Relaxed surfaces of InAlO3 (R-3)

Miller indices refer to the conventional cell with roughly a = 5.1 Å, c = 14.0 Å. A slab's termination, or an adsorbate's site, needn't be the most stable one. Unless it was free, the lattice is the bulk crystal's, which may come from another functional.

A (0001) slab (6 Al, 6 In and 18 O atoms), relaxed in r2SCAN:
30
Lattice="5.0956 0 0 -2.5478 4.4129 0 0 0 27.5031" pbc="T T F"
In 0 0 7.679
O 1.961 0.025 7.987
O 4.093 1.685 7.987
O 1.589 2.702 7.987
Al 0 2.942 8.906
Al 2.548 1.471 9.082
O 0.885 1.663 10.104
O -1.55 2.815 10.104
O 0.666 4.348 10.104
In 0 0 11.028
In 0 2.942 11.804
O 1.531 0.138 12.693
O 4.211 1.257 12.693
O 1.902 3.018 12.693
Al 2.548 1.471 13.566
Al 0 0 13.937
O 3.433 0.214 14.81
O 1.017 1.333 14.81
O 3.194 2.866 14.81
In 0 2.942 15.699
In 2.548 1.471 16.475
O -0.666 1.536 17.399
O 1.55 3.069 17.399
O -0.885 4.221 17.399
Al 0 0 18.421
Al 0 2.942 18.597
O 0.587 1.446 19.516
O -1.589 3.182 19.516
O 1.002 4.199 19.516
In 2.548 1.471 19.824

A (10-11) slab (6 Al, 6 In and 18 O atoms), relaxed in r2SCAN:
30
Lattice="5.0956 0 0 -2.5478 4.8984 0 0 0 26.6271" pbc="T T F"
O 3.801 1.822 7.106
O 1.291 0.136 7.853
Al 0.106 1.429 8.005
In 2.895 3.202 8.241
O 0.889 2.932 8.619
In 0.079 4.821 9.525
O 4.489 0.849 9.552
O -1.411 3.288 10.279
Al 0.027 2.056 10.753
O 1.745 1.299 10.975
O 0.942 3.608 11.341
Al 2.597 2.876 11.827
O 4.096 1.663 12.196
In 2.543 0.065 12.636
O -1.894 4.159 13.062
O 1.894 2.064 13.565
In 0.005 1.26 13.991
O 1 4.561 14.431
Al 2.498 3.347 14.8
O -0.942 2.616 15.286
O 0.803 0.026 15.652
Al -0.027 4.167 15.874
O 1.411 2.935 16.348
O 3.154 0.476 17.076
In -0.079 1.403 17.102
O -0.889 3.292 18.008
In 2.201 3.021 18.386
Al -0.106 4.794 18.622
O 1.257 1.189 18.774
O 1.294 4.401 19.521

A (01-12) slab (6 Al, 6 In and 18 O atoms), relaxed in r2SCAN:
30
Lattice="5.0956 0 0 0 5.5214 0 0 0 24.2813" pbc="T T F"
O 0.616 3.479 7.225
O 1.6 0.874 7.434
In 2.408 4.435 7.54
Al 0.111 1.825 7.857
O 4.05 0.372 8.233
O 3.535 2.804 8.373
Al 2.531 1.319 9.064
In 5.047 4.316 9.215
O 0.891 2.171 9.488
O 1.9 5.032 9.656
O 3.205 1.246 10.858
O 4.202 4.122 11.133
In 5.084 2.038 11.341
Al 2.538 4.986 11.412
O 1.519 3.543 12.083
O 1.028 0.445 12.198
In 2.559 1.951 12.94
Al 0.01 4.524 12.869
O 3.441 5.388 13.148
O 4.438 2.743 13.423
O 0.648 4.478 14.626
O 1.657 1.818 14.793
In 2.596 5.194 15.066
Al 0.017 2.669 15.217
O 4.108 1.185 15.909
O 3.593 3.617 16.049
Al 2.436 2.164 16.425
In 0.139 5.075 16.741
O 0.948 3.115 16.848
O 1.932 0.51 17.056

A (2-1-13) slab (10 Al, 10 In and 30 O atoms), relaxed in r2SCAN:
50
Lattice="5.5214 0 0 2.3513 8.5068 0 0 0 25.1154" pbc="T T F"
O 5.195 0.548 7.745
O 6.714 5.717 7.709
In 4.726 6.057 7.801
O 2.601 2.391 7.878
Al 1.245 1.277 8.186
O 5.866 3.012 8.17
Al 1.779 4.048 8.343
O 4.602 8.038 8.32
O 3.494 4.726 8.513
In 6.963 7.542 8.939
In 4.226 2.115 9.041
O 1.08 1.031 9.98
O 1.859 4.248 10.192
O 5.161 6.235 10.234
O 2.784 6.777 10.309
Al 3.635 5.031 10.376
Al 4.309 7.982 10.392
O 3.701 0.354 10.466
O 4.489 3.418 10.741
In 0.999 2.664 11.233
In 6.681 5.762 11.626
O 3.289 5.035 12.242
O 4.381 8.149 12.25
Al 3.75 0.536 12.386
O 2.698 2.213 12.462
O 5.174 1.715 12.653
Al 4.123 3.393 12.729
O 5.843 4.286 12.865
O 6.935 7.401 12.874
In 3.543 6.673 13.489
In 1.352 1.265 13.882
O 3.384 0.51 14.374
O 4.172 3.574 14.65
Al 5.915 4.453 14.724
Al 6.589 7.404 14.739
O 1.918 5.658 14.806
O 5.063 6.2 14.881
O 2.843 8.188 14.923
O 1.272 2.898 15.135
In 3.646 1.813 16.074
In 3.261 4.893 16.176
O 6.73 7.709 16.602
O 5.622 4.398 16.795
Al 2.924 8.387 16.772
O 2.006 0.916 16.946
Al 1.106 2.651 16.929
O 5.272 1.538 17.237
In 5.498 6.378 17.314
O 2.677 3.38 17.371
O 3.51 6.718 17.406

A (2-1-13) slab (30 Al, 30 In and 90 O atoms), relaxed in r2SCAN:
150
Lattice="8.8258 0 0 -4.4129 15.9655 0 0 0 25.933" pbc="T T F"
In 5.119 11.357 7.699
O 6.915 4.801 7.935
O -2.102 10 7.854
O -3.081 15.059 7.945
O 3.273 1.703 8.044
O 3.855 4.538 8.067
O 4.367 7.54 8.215
O 0.479 15.051 8.165
In 1.451 1.09 8.349
O 0.539 4.234 8.254
In -0.243 6.13 8.284
O 1.612 9.825 8.29
O 3.287 12.631 8.341
O 6.013 2.356 8.534
Al 4.364 2.915 8.533
O 4.159 9.828 8.506
Al 2.779 8.418 8.607
In -1.262 14.143 8.611
Al 7.64 3.334 8.658
O 1.601 7.043 8.718
O -1.822 7.399 8.723
Al 5.703 8.71 8.663
O 0.249 12.467 8.74
Al 1.66 13.752 8.669
O 2.942 15.056 8.653
In 5.328 5.817 8.77
O -2.93 12.768 8.839
Al 4.429 14.132 8.806
O -0.31 1.793 8.89
In -0.271 10.333 9.01
In 2.231 4.734 9.411
In 5.884 0.478 9.553
In 2.749 11.007 9.769
O 4.053 3.257 10.307
O 2.734 8.709 10.413
O 5.995 8.783 10.447
O 7.565 3.458 10.497
O 1.429 13.876 10.474
O 1.523 0.838 10.62
O -0.096 6.236 10.601
O -0.166 8.705 10.554
O 4.712 14.03 10.58
O 1.427 3.234 10.748
Al -1.583 7.348 10.65
O -1.37 11.404 10.684
O -1.429 13.846 10.704
Al -0.078 1.904 10.755
Al 1.376 7.473 10.81
Al -2.899 12.499 10.775
O 5.928 5.964 10.852
O 4.235 0.707 11.027
O 2.552 6.01 10.999
O 4.504 11.294 11.038
Al 0.078 12.733 10.985
O 7.379 0.673 11.119
Al 2.902 2.048 11.066
O 1.247 11.284 11.124
In 5.747 3.812 11.509
In 4.377 9.12 11.671
In 2.977 14.471 11.708
In 0.044 4.558 11.876
In -2.716 15.145 11.885
In -1.34 9.837 12.023
O -1.699 7.6 12.507
O -0.208 2.285 12.597
O -3.006 12.827 12.604
O 1.575 7.501 12.719
O 5.747 2.124 12.843
Al 2.906 5.976 12.782
Al 4.499 0.6 12.863
O 3.003 2.076 12.853
O 4.448 4.888 12.93
O 4.27 7.379 12.859
O 0.214 12.726 12.853
Al 5.807 6.313 12.976
Al 1.548 11.315 12.957
O 2.907 12.741 13.003
Al 7.269 1.063 13.07
O 7.141 4.902 13.08
O 3.085 10.249 13.074
O 1.608 15.505 13.09
O 4.352 15.552 13.08
O 5.78 10.127 13.214
Al 4.449 11.653 13.151
O 1.535 4.801 13.329
O -1.263 15.343 13.336
O 0.228 10.028 13.426
In -0.131 7.791 13.91
In 1.245 2.483 14.048
In -1.515 13.07 14.057
In 4.378 3.157 14.225
In 2.977 8.508 14.262
In 1.608 13.816 14.424
O 4.388 0.99 14.814
O 6.108 6.345 14.809
O 7.532 0.956 14.906
Al 7.277 4.896 14.948
O 2.851 6.334 14.895
O 4.803 11.618 14.934
Al 4.453 15.58 14.867
Al 5.979 10.155 15.123
O 1.427 11.664 15.081
O -0.042 3.782 15.229
Al 1.428 5.129 15.158
O -0.101 6.224 15.249
O -2.897 14.394 15.185
Al -1.393 15.724 15.178
O 1.419 0.824 15.313
Al 0.112 10.28 15.283
O -1.375 11.392 15.332
O 2.643 3.598 15.353
O -1.305 8.923 15.379
O -0.21 14.171 15.436
O 5.926 3.752 15.459
O 1.36 8.845 15.486
O 4.621 8.919 15.52
O 3.302 14.372 15.626
In 4.606 6.621 16.164
In 5.883 1.185 16.38
In 5.124 12.894 16.522
In -1.2 7.295 16.923
O -1.161 15.836 17.043
Al 2.925 3.496 17.127
O 1.459 4.86 17.094
O 7.106 5.161 17.193
O 0.351 10.229 17.211
O 5.754 10.585 17.216
In 2.027 11.811 17.163
O 4.413 2.572 17.28
In -0.209 3.485 17.322
Al 5.694 3.876 17.264
Al 1.652 8.918 17.27
Al 4.576 9.21 17.326
Al -0.285 14.294 17.275
O 3.196 7.8 17.427
Al 2.99 14.713 17.4
O 1.341 15.272 17.399
In 1.491 0.572 17.584
O 4.068 4.998 17.592
O 5.743 7.803 17.643
In -1.228 11.498 17.649
O 2.988 10.088 17.718
O -2.01 13.394 17.679
O 6.876 2.577 17.768
O 3.5 13.09 17.866
O 4.082 15.926 17.889
O 1.61 2.569 17.988
O 0.44 12.827 17.998
O 0.631 7.628 18.079
In 2.236 6.271 18.234
